Relaxed structures: I41/amd Mo2N(101) on F-43m DyNiSb(110)

3 cells of Mo2N(101) on 2 of DyNiSb(110), with [1-3-1] along [1-1-2]; the film is strained by −0.9% and −1.4% in the plane and +1.7% along its normal. The learned potential PET-MAD placed the film on the substrate, for up to three pairs of terminations. DFT then relaxed up to 6 Å on each side of the interface, with the rest of the substrate held and the rest of the film rigid, and the same atoms of each slab alone.

The interface (20 Dy, 48 Mo, 24 N, 20 Ni and 20 Sb atoms), relaxed in r2SCAN+rVV10:
132
Lattice="4.4503 6.2937 0 -4.4503 6.2937 0 0 0 50.4" pbc="T T F"
Sb -2.225 6.357 7.211
Sb 2.225 6.357 7.211
Dy -2.228 3.194 7.269
Dy 2.222 3.194 7.269
Ni -0.003 1.507 7.462
Ni -0.004 7.801 7.462
Sb -0.002 3.159 9.501
Ni -2.226 4.696 9.519
Ni 2.225 4.696 9.519
Dy 0 6.29 9.525
Sb -0.002 9.453 9.501
Dy 0 12.584 9.525
Ni 0 1.573 11.755
Dy -2.225 3.147 11.755
Dy 2.225 3.147 11.755
Sb -2.225 6.294 11.755
Sb 2.225 6.294 11.755
Ni 0 7.867 11.755
Dy 0 0 13.98
Sb 0 3.147 13.98
Ni -2.225 4.72 13.98
Ni 2.225 4.72 13.98
Dy 0 6.294 13.98
Sb 0 9.441 13.98
Ni 0 1.573 16.206
Dy -2.225 3.147 16.206
Dy 2.225 3.147 16.206
Sb -2.225 6.294 16.206
Sb 2.225 6.294 16.206
Ni 0 7.867 16.206
Dy 0 0 18.431
Sb 0 3.147 18.431
Ni -2.225 4.72 18.431
Ni 2.225 4.72 18.431
Dy 0 6.294 18.431
Sb 0 9.441 18.431
Ni 0 1.573 20.656
Dy -2.225 3.147 20.656
Dy 2.225 3.147 20.656
Sb -2.225 6.294 20.656
Sb 2.225 6.294 20.656
Ni 0 7.867 20.656
Ni -2.225 4.711 22.837
Dy 0.038 6.282 22.834
Sb -0.002 3.148 22.898
Ni 2.226 4.69 22.92
Dy 4.425 6.286 22.85
Sb -0.013 9.431 22.91
Sb -2.179 6.391 24.886
Ni -0.008 1.581 25.009
Sb 2.223 6.362 25.125
Ni -0.019 7.863 25.058
Dy -2.257 3.218 25.169
Dy 2.193 3.227 25.246
Dy -4.093 5.982 27.15
Dy -0.133 5.835 27.259
Sb -0.07 2.689 27.375
Sb -0.05 8.972 27.4
Ni 2.419 5.313 27.54
Ni -2.341 3.735 27.955
Mo 2.182 7.62 29.022
Mo 2.099 3.433 29.063
Mo -2.228 5.675 29.377
Mo -0.805 7.727 29.843
Mo -0.786 3.563 29.964
Mo 3.598 5.604 29.953
Mo 0.841 5.601 30.665
Mo 0.847 9.796 30.709
Mo 0.807 1.405 30.786
N 1.081 7.698 30.782
N 1.083 3.496 30.876
N -3.446 5.614 30.972
N 2.659 5.594 31.749
N -1.775 3.49 31.772
N -1.755 7.712 31.754
Mo 2.815 7.68 31.91
Mo -1.608 9.799 31.943
Mo -1.597 5.603 31.988
Mo 0.062 3.465 32.825
Mo 0.058 7.705 32.801
Mo 0.035 11.907 32.835
Mo 1.672 5.592 33.633
Mo 1.672 9.801 33.636
Mo -2.776 7.696 33.651
Mo -1.086 5.595 34.534
Mo 3.365 7.693 34.534
Mo -1.086 9.791 34.534
N -0.957 3.497 34.741
N 3.494 5.594 34.741
N -0.957 7.692 34.741
N 0.73 1.409 35.537
N 0.73 5.605 35.537
N 0.73 9.801 35.537
Mo 0.863 3.509 35.738
Mo -3.587 5.607 35.738
Mo 0.863 7.705 35.738
Mo -1.949 3.519 36.629
Mo 2.502 5.617 36.629
Mo -1.949 7.714 36.629
Mo -0.266 1.397 37.458
Mo -0.266 5.592 37.458
Mo -0.266 9.788 37.458
Mo 1.368 3.497 38.347
Mo -3.082 5.595 38.347
Mo 1.368 7.693 38.347
N 1.52 5.597 38.547
N -2.93 7.695 38.547
N 1.52 9.793 38.547
N -1.242 5.602 39.347
N 3.209 7.7 39.347
N -1.242 9.798 39.347
Mo -1.069 3.502 39.517
Mo 3.382 5.6 39.517
Mo -1.069 7.698 39.517
Mo 0.574 1.406 40.429
Mo 0.574 5.602 40.429
Mo 0.574 9.798 40.429
Mo 2.197 3.505 41.289
Mo -2.253 5.603 41.289
Mo 2.197 7.7 41.289
Mo -0.466 3.504 42.141
Mo -0.466 7.7 42.141
Mo -0.466 11.895 42.141
N -0.543 1.403 42.331
N -0.543 5.599 42.331
N -0.543 9.795 42.331
Mo 1.299 5.602 42.97
Mo -3.151 7.7 42.97
Mo 1.299 9.797 42.97
N 1.299 3.508 43.193
N -3.151 5.606 43.193
N 1.299 7.704 43.193

The strained slab of I41/amd Mo2N(101) alone (48 Mo and 24 N atoms), relaxed in r2SCAN+rVV10:
72
Lattice="4.4503 6.2937 0 -4.4503 6.2937 0 0 0 28" pbc="T T F"
Mo -1.437 5.626 6.948
Mo 3.015 7.688 6.946
Mo 2.43 3.511 7.138
Mo -0.52 3.511 7.866
Mo 3.833 5.492 7.967
N -3.032 5.561 8.005
Mo -0.619 7.823 7.967
N 1.418 7.752 7.998
Mo 0.971 5.721 8.703
Mo -3.48 7.593 8.704
Mo 1.075 9.803 8.688
N 1.295 3.511 8.809
N -1.572 3.512 9.639
Mo -1.688 5.62 9.723
N 2.799 5.592 9.681
N -1.65 7.722 9.681
Mo 2.759 7.696 9.72
Mo -1.38 9.804 9.815
Mo 0.236 3.512 10.685
Mo 0.164 7.668 10.74
Mo 0.163 11.941 10.739
Mo 1.736 5.611 11.53
Mo -2.713 7.702 11.532
Mo 1.738 9.803 11.487
Mo -1.007 5.606 12.393
Mo 3.443 7.704 12.393
Mo -1.007 9.802 12.393
N -0.878 3.507 12.599
N 3.572 5.605 12.599
N -0.878 7.703 12.599
N 0.809 1.42 13.395
N 0.809 5.616 13.395
N 0.809 9.812 13.395
Mo 0.942 3.52 13.597
Mo -3.509 5.618 13.597
Mo 0.942 7.716 13.597
Mo -1.87 3.529 14.487
Mo 2.58 5.627 14.487
Mo -1.87 7.725 14.487
Mo -0.187 1.407 15.317
Mo -0.187 5.603 15.317
Mo -0.187 9.799 15.317
Mo 1.447 3.508 16.206
Mo -3.003 5.606 16.206
Mo 1.447 7.704 16.206
N 1.598 5.608 16.405
N -2.852 7.706 16.405
N 1.598 9.803 16.405
N -1.163 5.613 17.205
N 3.287 7.71 17.205
N -1.163 9.808 17.205
Mo -0.99 3.513 17.375
Mo 3.46 5.611 17.375
Mo -0.99 7.708 17.375
Mo 0.653 1.417 18.287
Mo 0.653 5.612 18.287
Mo 0.653 9.808 18.287
Mo 2.276 3.515 19.147
Mo -2.175 5.613 19.147
Mo 2.276 7.711 19.147
Mo -0.388 3.514 20
Mo -0.388 7.71 20
Mo -0.388 11.906 20
N -0.464 1.414 20.19
N -0.464 5.61 20.19
N -0.464 9.805 20.19
Mo 1.377 5.612 20.828
Mo -3.073 7.71 20.828
Mo 1.377 9.808 20.828
N 1.377 3.518 21.051
N -3.073 5.616 21.051
N 1.377 7.714 21.051

The interface (20 Dy, 48 Mo, 24 N, 20 Ni and 20 Sb atoms), relaxed in r2SCAN+rVV10:
132
Lattice="4.4503 6.2937 0 -4.4503 6.2937 0 0 0 50.4" pbc="T T F"
Dy -2.228 3.194 7.116
Dy 2.222 3.194 7.116
Sb -2.225 6.357 7.057
Sb 2.225 6.357 7.057
Ni -0.003 1.507 7.308
Ni -0.004 7.801 7.308
Sb -0.002 3.159 9.348
Sb -0.002 9.453 9.348
Ni -2.226 4.696 9.365
Ni 2.225 4.696 9.365
Dy 0 6.29 9.371
Dy 0 12.584 9.371
Ni 0 1.573 11.602
Dy -2.225 3.147 11.602
Dy 2.225 3.147 11.602
Sb -2.225 6.294 11.602
Sb 2.225 6.294 11.602
Ni 0 7.867 11.602
Dy 0 0 13.827
Sb 0 3.147 13.827
Ni -2.225 4.72 13.827
Ni 2.225 4.72 13.827
Dy 0 6.294 13.827
Sb 0 9.441 13.827
Ni 0 1.573 16.052
Dy -2.225 3.147 16.052
Dy 2.225 3.147 16.052
Sb -2.225 6.294 16.052
Sb 2.225 6.294 16.052
Ni 0 7.867 16.052
Dy 0 0 18.277
Sb 0 3.147 18.277
Ni -2.225 4.72 18.277
Ni 2.225 4.72 18.277
Dy 0 6.294 18.277
Sb 0 9.441 18.277
Ni 0 1.573 20.502
Dy -2.225 3.147 20.502
Dy 2.225 3.147 20.502
Sb -2.225 6.294 20.502
Sb 2.225 6.294 20.502
Ni 0 7.867 20.502
Sb 0.011 3.143 22.72
Ni -2.231 4.733 22.678
Ni 2.23 4.715 22.74
Dy 0.031 6.295 22.73
Dy 4.417 6.303 22.728
Sb -0.007 9.446 22.7
Sb -2.258 6.324 24.843
Ni 0.016 7.86 24.87
Dy 2.224 9.386 24.864
Ni 0.001 1.565 25.006
Dy -2.21 9.443 24.953
Sb 2.271 6.278 25.067
Ni -2.158 4.687 26.779
Sb 0.016 3.232 27.157
Ni 2.204 4.765 27.22
Dy -0.173 6.432 27.15
Sb -0.001 9.598 27.158
Dy -4.15 6.437 27.486
N -2.116 6.447 28.749
Mo -2.279 4.217 29.113
N 2.215 4.432 29.099
N 2.151 8.469 29.107
Mo -2.223 8.634 29.079
Mo 2.008 6.487 29.282
Mo -0.417 2.28 29.992
Mo -0.41 10.62 30.039
Mo -0.509 6.445 30.094
Mo -3.252 6.45 30.712
Mo 1.13 4.332 30.849
Mo 1.177 8.579 30.935
Mo -1.619 8.535 31.631
Mo -1.586 4.364 31.714
Mo 2.894 6.441 31.748
N -1.446 2.26 31.897
N 2.953 4.33 31.883
N -1.521 6.458 31.931
N -4.169 6.45 32.728
N 0.22 4.353 32.785
N 0.15 8.541 32.78
Mo 0.369 2.244 32.889
Mo 0.354 6.443 32.94
Mo 0.342 10.652 32.89
Mo 2.042 4.364 33.814
Mo -2.399 6.432 33.834
Mo 1.997 8.538 33.793
Mo -0.743 4.351 34.64
Mo 3.707 6.449 34.64
Mo -0.743 8.547 34.64
Mo 0.891 2.251 35.528
Mo 0.891 6.446 35.528
Mo 0.891 10.642 35.528
N 1.02 4.349 35.735
N -3.431 6.447 35.735
N 1.019 8.545 35.735
N -1.744 4.338 36.531
N 2.706 6.436 36.531
N -1.744 8.534 36.531
Mo 2.84 4.337 36.732
Mo -1.611 6.434 36.732
Mo 2.839 8.532 36.732
Mo 0.028 0.132 37.623
Mo 0.028 4.327 37.623
Mo 0.028 8.523 37.623
Mo -2.57 4.339 38.481
Mo 1.88 6.437 38.481
Mo -2.57 8.534 38.481
Mo -0.927 2.237 39.319
Mo -0.927 6.433 39.319
Mo -0.927 10.629 39.319
N -0.788 4.334 39.559
N 3.663 6.432 39.559
N -0.788 8.53 39.559
N 0.885 2.235 40.404
N 0.885 6.43 40.404
N 0.885 10.626 40.404
Mo 1.027 4.334 40.627
Mo -3.423 6.431 40.627
Mo 1.027 8.529 40.627
Mo -1.703 4.33 41.496
Mo 2.747 6.428 41.496
Mo -1.703 8.526 41.496
Mo -0.152 2.233 42.212
Mo -0.152 6.429 42.212
Mo -0.152 10.624 42.212
Mo 1.732 4.333 43.046
Mo -2.719 6.431 43.046
Mo 1.732 8.528 43.046
N 1.52 2.232 43.287
N -2.931 4.33 43.287
N 1.52 6.428 43.287

The strained slab of I41/amd Mo2N(101) alone (48 Mo and 24 N atoms), relaxed in r2SCAN+rVV10:
72
Lattice="4.4503 6.2937 0 -4.4503 6.2937 0 0 0 28" pbc="T T F"
N 2.457 4.349 6.892
N -1.991 6.448 6.895
N 2.457 8.547 6.892
Mo -2.154 4.352 7.081
Mo 2.295 6.447 7.081
Mo -2.154 8.543 7.081
Mo -0.278 2.251 7.958
Mo -0.269 6.447 7.959
Mo -0.278 10.643 7.958
Mo 1.216 4.348 8.617
Mo -3.232 6.448 8.617
Mo 1.216 8.548 8.617
Mo -1.53 4.351 9.512
Mo 2.919 6.447 9.513
Mo -1.53 8.544 9.512
N -1.432 2.252 9.728
N 3.018 4.35 9.728
N -1.432 6.448 9.728
N 0.291 4.348 10.603
N -4.161 6.446 10.602
N 0.291 8.544 10.603
Mo 0.418 2.25 10.767
Mo 0.418 6.446 10.767
Mo 0.418 10.642 10.767
Mo 2.093 4.347 11.677
Mo -2.358 6.444 11.676
Mo 2.093 8.542 11.677
Mo -0.63 4.352 12.507
Mo 3.82 6.45 12.507
Mo -0.63 8.548 12.507
Mo 1.004 2.251 13.396
Mo 1.004 6.447 13.396
Mo 1.004 10.643 13.396
N 1.133 4.35 13.602
N -3.317 6.448 13.602
N 1.133 8.546 13.602
N -1.631 4.339 14.398
N 2.819 6.437 14.398
N -1.631 8.535 14.398
Mo -1.497 2.239 14.599
Mo 2.953 4.337 14.599
Mo -1.497 6.435 14.599
Mo 0.141 4.328 15.49
Mo -4.309 6.426 15.49
Mo 0.141 8.524 15.49
Mo -2.457 4.339 16.349
Mo 1.993 6.437 16.349
Mo -2.457 8.535 16.349
Mo -0.813 2.238 17.186
Mo -0.813 6.434 17.186
Mo -0.813 10.63 17.186
N -0.674 4.335 17.427
N 3.776 6.433 17.427
N -0.674 8.53 17.427
N 0.999 2.235 18.271
N 0.999 6.431 18.271
N 0.999 10.627 18.271
Mo 1.14 4.334 18.494
Mo -3.31 6.432 18.494
Mo 1.14 8.53 18.494
Mo -1.59 4.331 19.363
Mo 2.86 6.428 19.363
Mo -1.59 8.526 19.363
Mo -0.039 2.233 20.079
Mo -0.039 6.429 20.079
Mo -0.039 10.625 20.079
Mo 1.845 4.333 20.913
Mo -2.605 6.431 20.913
Mo 1.845 8.529 20.913
N -2.817 4.331 21.154
N 1.633 6.429 21.154
N -2.817 8.527 21.154

The interface (20 Dy, 48 Mo, 24 N, 20 Ni and 20 Sb atoms), relaxed in r2SCAN+rVV10:
132
Lattice="4.4503 6.2937 0 -4.4503 6.2937 0 0 0 50.4" pbc="T T F"
Dy -2.228 3.194 7.246
Dy 2.222 3.194 7.246
Sb -2.225 6.357 7.187
Sb 2.225 6.357 7.187
Ni -0.003 1.507 7.439
Ni -0.004 7.801 7.439
Sb -0.002 3.159 9.478
Ni -2.226 4.696 9.496
Ni 2.225 4.696 9.496
Dy 0 6.29 9.501
Sb -0.002 9.453 9.478
Dy 0 12.584 9.501
Ni 0 1.573 11.732
Dy -2.225 3.147 11.732
Dy 2.225 3.147 11.732
Sb -2.225 6.294 11.732
Sb 2.225 6.294 11.732
Ni 0 7.867 11.732
Dy 0 0 13.957
Sb 0 3.147 13.957
Ni -2.225 4.72 13.957
Ni 2.225 4.72 13.957
Dy 0 6.294 13.957
Sb 0 9.441 13.957
Ni 0 1.573 16.182
Dy -2.225 3.147 16.182
Dy 2.225 3.147 16.182
Sb -2.225 6.294 16.182
Sb 2.225 6.294 16.182
Ni 0 7.867 16.182
Dy 0 0 18.407
Sb 0 3.147 18.407
Ni -2.225 4.72 18.407
Ni 2.225 4.72 18.407
Dy 0 6.294 18.407
Sb 0 9.441 18.407
Ni 0 1.573 20.632
Dy -2.225 3.147 20.632
Dy 2.225 3.147 20.632
Sb -2.225 6.294 20.632
Sb 2.225 6.294 20.632
Ni 0 7.867 20.632
Sb 0.007 3.14 22.846
Ni -2.232 4.734 22.812
Sb -0.009 9.443 22.827
Ni 2.223 4.718 22.873
Dy 0.03 6.295 22.866
Dy 4.411 6.301 22.871
Sb -2.255 6.327 24.989
Ni 0.011 7.87 25.02
Dy 2.224 9.384 24.986
Ni -0.004 1.551 25.147
Dy 2.231 3.156 25.071
Sb 2.255 6.286 25.237
Ni -2.145 4.678 26.922
Sb -0.023 9.64 27.226
Sb 0.042 3.223 27.251
Dy -0.223 6.489 27.334
Ni 2.179 4.783 27.399
Dy -4.063 6.474 27.7
N -2.078 6.563 29.086
Mo -2.17 4.231 29.244
N 2.094 8.549 29.223
Mo -2.061 8.753 29.213
N 2.222 4.518 29.3
Mo 2.151 6.596 29.41
N 4.141 6.559 30.055
Mo -0.449 2.358 30.163
N -0.4 4.489 30.236
Mo -0.35 6.581 30.344
N -0.361 8.678 30.318
Mo -0.367 10.768 30.28
Mo -2.975 6.601 31
Mo 1.4 4.451 31.175
Mo 1.432 8.678 31.191
Mo -1.514 4.513 31.982
Mo 2.995 6.536 31.963
Mo -1.536 8.68 31.983
Mo 0.188 2.36 32.847
Mo 0.193 10.779 32.898
N 0.292 4.459 33.041
N -4.111 6.574 33.006
Mo 0.185 6.57 32.953
N 0.287 8.673 33.04
N -2.451 4.481 33.92
N 2.047 6.572 33.878
N -2.47 8.667 33.923
Mo 2.153 4.473 33.996
Mo -2.291 6.57 33.997
Mo 2.148 8.67 34.028
Mo -0.613 4.483 34.952
Mo 3.837 6.581 34.952
Mo -0.613 8.679 34.952
Mo 1.07 2.361 35.782
Mo 1.07 6.557 35.782
Mo 1.07 10.753 35.782
Mo 2.703 4.462 36.671
Mo -1.747 6.56 36.671
Mo 2.703 8.658 36.671
N -1.618 4.461 36.877
N 2.832 6.559 36.877
N -1.618 8.657 36.877
N 0.069 2.374 37.674
N 0.069 6.57 37.674
N 0.069 10.766 37.674
Mo 0.202 4.474 37.875
Mo -4.248 6.572 37.875
Mo 0.202 8.67 37.875
Mo -2.559 4.476 38.739
Mo 1.892 6.574 38.739
Mo -2.559 8.672 38.739
Mo -0.835 2.375 39.614
Mo -0.835 6.57 39.614
Mo -0.835 10.766 39.614
Mo 0.833 4.475 40.428
Mo -3.618 6.573 40.428
Mo 0.833 8.671 40.428
N 1.012 2.378 40.622
N 1.012 6.574 40.622
N 1.012 10.77 40.622
N 2.569 4.47 41.584
N -1.882 6.568 41.584
N 2.569 8.666 41.584
Mo -1.587 4.473 41.788
Mo 2.864 6.571 41.788
Mo -1.587 8.668 41.788
Mo 0.062 2.373 42.371
Mo 0.062 6.569 42.371
Mo 0.062 10.765 42.371
Mo 1.322 4.479 43.166
Mo -3.128 6.577 43.166
Mo 1.322 8.675 43.166

The strained slab of I41/amd Mo2N(101) alone (48 Mo and 24 N atoms), relaxed in r2SCAN+rVV10:
72
Lattice="4.4503 6.2937 0 -4.4503 6.2937 0 0 0 28" pbc="T T F"
N 2.249 4.473 7.034
N -2.202 6.571 7.034
N 2.249 8.669 7.034
Mo -2.196 4.473 7.221
Mo 2.254 6.571 7.221
Mo -2.196 8.669 7.221
N -0.339 4.473 7.936
N 4.111 6.571 7.936
N -0.339 8.669 7.936
Mo -0.378 2.376 8.069
Mo -0.378 6.572 8.069
Mo -0.378 10.768 8.069
Mo 1.403 4.475 8.933
Mo -3.047 6.573 8.933
Mo 1.403 8.671 8.933
Mo -1.496 4.472 9.805
Mo 2.954 6.57 9.805
Mo -1.496 8.668 9.805
Mo 0.174 2.376 10.699
Mo 0.174 6.571 10.699
Mo 0.174 10.767 10.699
N 0.31 4.473 10.849
N -4.14 6.571 10.849
N 0.31 8.669 10.849
N -2.45 4.472 11.708
N 2 6.57 11.708
N -2.45 8.668 11.708
Mo 2.164 4.473 11.802
Mo -2.286 6.571 11.802
Mo 2.164 8.669 11.802
Mo -0.621 4.486 12.76
Mo 3.829 6.584 12.76
Mo -0.621 8.682 12.76
Mo 1.061 2.364 13.59
Mo 1.061 6.56 13.59
Mo 1.061 10.755 13.59
Mo 2.695 4.465 14.479
Mo -1.755 6.563 14.479
Mo 2.695 8.661 14.479
N -1.626 4.464 14.685
N 2.824 6.562 14.685
N -1.626 8.66 14.685
N 0.061 2.377 15.482
N 0.061 6.573 15.482
N 0.061 10.768 15.482
Mo 0.194 0.281 15.683
Mo 0.194 4.477 15.683
Mo 0.194 8.672 15.683
Mo -2.567 4.479 16.547
Mo 1.883 6.577 16.547
Mo -2.567 8.675 16.547
Mo -0.843 2.377 17.422
Mo -0.843 6.573 17.422
Mo -0.843 10.769 17.422
Mo 0.824 4.478 18.236
Mo -3.626 6.576 18.236
Mo 0.824 8.674 18.236
N 1.004 2.381 18.43
N 1.004 6.577 18.43
N 1.004 10.773 18.43
N 2.56 4.473 19.392
N -1.89 6.571 19.392
N 2.56 8.668 19.392
Mo -1.595 4.475 19.596
Mo 2.855 6.573 19.596
Mo -1.595 8.671 19.596
Mo 0.054 2.376 20.179
Mo 0.054 6.572 20.179
Mo 0.054 10.768 20.179
Mo 1.314 4.482 20.974
Mo -3.136 6.58 20.974
Mo 1.314 8.677 20.974
